Relaxed point defects in ThPdAl (P-62m)

Each is one defect in a periodic cell, named by the atoms that it adds and removes. Nearby atoms may have rearranged, and its site needn't be the most stable one. Unless it was free, the lattice is the bulk crystal's, which may come from another functional.

One Th vacancy (Al18Pd18Th17), relaxed in LDA:
53
Lattice="7.0929 0 -8.3789 -3.5464 6.1426 -8.3789 3.5464 6.1426 8.3789" pbc="T T T"
Al 4.407 4.758 -14.718
Al 4.407 7.527 -14.718
Al 1.904 6.143 -14.65
Pd 3.556 6.143 -12.579
Al 4.343 4.726 -10.468
Al 4.343 7.559 -10.468
Al 1.821 6.143 -10.438
Th 5.585 2.593 -8.382
Th 1.979 3.623 -8.374
Pd 3.548 6.143 -8.376
Th 6.55 6.143 -8.381
Th 1.979 8.663 -8.374
Th 5.585 9.693 -8.382
Pd 3.54 2.055 -6.282
Pd 0.008 4.071 -6.262
Pd 7.101 4.109 -6.293
Al 4.345 4.725 -6.284
Al 1.822 6.143 -6.315
Al 4.345 7.56 -6.284
Pd 0.008 8.214 -6.262
Pd 7.101 8.176 -6.293
Pd 3.54 10.23 -6.282
Th 5.608 2.584 -4.191
Th 2.055 3.556 -4.177
Th -0.564 6.143 -4.21
Pd 3.558 6.143 -4.176
Th 6.535 6.143 -4.182
Th 2.055 8.729 -4.177
Th 5.608 9.701 -4.191
Al 0.856 1.385 -2.055
Pd 3.555 2.07 -2.121
Pd 0.001 4.111 -2.099
Pd 7.09 4.086 -2.084
Al 4.374 4.712 -2.077
Al 1.912 6.143 -2.083
Al 8.997 6.143 -2.111
Al 4.374 7.574 -2.077
Pd 0.001 8.174 -2.099
Pd 7.09 8.199 -2.084
Pd 3.555 10.216 -2.121
Al 0.856 10.9 -2.055
Th 2.063 3.48 -0.006
Pd 3.537 6.143 0.001
Th 6.544 6.143 0.006
Pd 10.558 6.143 -0.006
Th 2.063 8.805 -0.006
Al 4.371 4.713 2.085
Al 1.913 6.143 2.081
Al 4.371 7.572 2.085
Th 2.052 3.54 4.177
Pd 3.543 6.143 4.185
Th 6.531 6.143 4.202
Th 2.052 8.745 4.177
